Relaxed structures: R-3m CdCl2(0001) on R-3m SmSI(0001)

4 cells of CdCl2(0001) on 3 of SmSI(0001), with [11-20] along [10-10]; the film is strained by +2.8% and +2.8% in the plane and −2.9% along its normal. The learned potential PET-MAD placed the film on the substrate, for up to three pairs of terminations. DFT then relaxed up to 6 Å on each side of the interface, with the rest of the substrate held and the rest of the film rigid, and the same atoms of each slab alone.

The interface (16 Cd, 32 Cl, 12 I, 12 S and 12 Sm atoms), relaxed in r2SCAN+rVV10:
84
Lattice="0 7.8925 0 -6.8351 -3.9462 0 0 0 56" pbc="T T F"
I -4.557 0.001 7.281
I 0 0.001 7.281
I -2.279 3.947 7.281
Sm -2.28 -1.315 9.225
Sm -4.558 2.631 9.225
Sm -0.001 2.631 9.225
S -4.556 -2.63 9.943
S -6.834 1.316 9.943
S -2.277 1.316 9.943
S -2.278 -1.315 11.952
S -4.557 2.631 11.952
S 0 2.631 11.952
Sm -4.557 -2.631 12.713
Sm -2.278 1.315 12.713
Sm 0 5.262 12.713
I -4.557 0 14.716
I 0 0 14.716
I -2.278 3.946 14.716
I -2.278 -1.315 18.032
I -4.557 2.631 18.032
I 0 2.631 18.032
Sm -4.557 -2.631 20.034
Sm -2.278 1.315 20.034
Sm 0 5.262 20.034
S -4.557 0 20.796
S 0 0 20.796
S -2.278 3.946 20.796
S -2.272 1.317 22.856
S -4.555 5.255 22.852
S -0.002 5.262 22.857
Sm -4.554 -0.002 23.606
Sm -6.831 3.945 23.614
Sm -2.277 3.944 23.614
I -6.805 -1.311 25.601
I -2.306 -1.307 25.586
I -4.551 2.612 25.609
Cl -4.723 0.338 28.989
Cl -1.36 2.31 29.025
Cl -4.725 4.321 29.007
Cl -1.278 6.249 29.047
Cd -5.879 -1.621 30.369
Cd -2.455 0.337 30.4
Cd -5.85 2.321 30.389
Cd -2.454 4.294 30.413
Cl -3.593 -1.62 31.766
Cl -0.166 0.355 31.76
Cl -3.604 2.318 31.773
Cl -0.16 4.28 31.765
Cl -5.868 -1.626 34.654
Cl -2.451 0.348 34.654
Cl -5.868 2.321 34.654
Cl -2.451 4.294 34.654
Cd -3.591 -1.626 36.038
Cd -0.173 0.347 36.038
Cd -3.591 2.32 36.038
Cd -0.173 4.294 36.038
Cl -4.731 0.348 37.421
Cl -1.313 2.321 37.421
Cl -4.731 4.294 37.421
Cl -1.313 6.267 37.421
Cl -3.59 -1.625 40.28
Cl -0.172 0.348 40.28
Cl -3.59 2.321 40.28
Cl -0.172 4.294 40.28
Cd -4.73 0.347 41.664
Cd -1.313 2.32 41.664
Cd -4.73 4.294 41.664
Cd -1.313 6.267 41.664
Cl -5.87 -1.625 43.047
Cl -2.453 0.348 43.047
Cl -5.87 2.321 43.047
Cl -2.453 4.294 43.047
Cl -4.732 0.347 45.98
Cl -1.315 2.321 45.98
Cl -4.732 4.294 45.98
Cl -1.315 6.267 45.98
Cd -5.873 -1.626 47.361
Cd -2.455 0.347 47.361
Cd -5.873 2.32 47.361
Cd -2.455 4.293 47.361
Cl -3.596 -1.627 48.749
Cl -0.179 0.346 48.749
Cl -3.596 2.319 48.749
Cl -0.179 4.292 48.749

The strained slab of R-3m CdCl2(0001) alone (16 Cd and 32 Cl atoms), relaxed in r2SCAN+rVV10:
48
Lattice="0 7.8925 0 -6.8351 -3.9462 0 0 0 33.6" pbc="T T F"
Cl -4.733 0.352 6.901
Cl -1.315 2.325 6.901
Cl -4.733 4.299 6.901
Cl -1.315 6.272 6.901
Cd -5.871 -1.621 8.29
Cd -2.454 0.352 8.29
Cd -5.871 2.325 8.29
Cd -2.454 4.299 8.29
Cl -3.594 -1.622 9.671
Cl -0.176 0.351 9.671
Cl -3.594 2.324 9.671
Cl -0.176 4.297 9.671
Cl -5.87 -1.623 12.604
Cl -2.453 0.35 12.604
Cl -5.87 2.323 12.604
Cl -2.453 4.296 12.604
Cd -3.593 -1.624 13.988
Cd -0.175 0.35 13.988
Cd -3.593 2.323 13.988
Cd -0.175 4.296 13.988
Cl -4.733 0.35 15.371
Cl -1.315 2.323 15.371
Cl -4.733 4.296 15.371
Cl -1.315 6.269 15.371
Cl -3.592 -1.623 18.23
Cl -0.174 0.35 18.23
Cl -3.592 2.323 18.23
Cl -0.174 4.296 18.23
Cd -4.732 0.35 19.614
Cd -1.315 2.323 19.614
Cd -4.732 4.296 19.614
Cd -1.315 6.269 19.614
Cl -5.872 -1.623 20.997
Cl -2.455 0.35 20.997
Cl -5.872 2.323 20.997
Cl -2.455 4.296 20.997
Cl -4.734 0.35 23.93
Cl -1.317 2.323 23.93
Cl -4.734 4.296 23.93
Cl -1.317 6.269 23.93
Cd -5.875 -1.624 25.311
Cd -2.457 0.349 25.311
Cd -5.875 2.322 25.311
Cd -2.457 4.295 25.311
Cl -3.598 -1.625 26.699
Cl -0.181 0.348 26.699
Cl -3.598 2.321 26.699
Cl -0.181 4.294 26.699
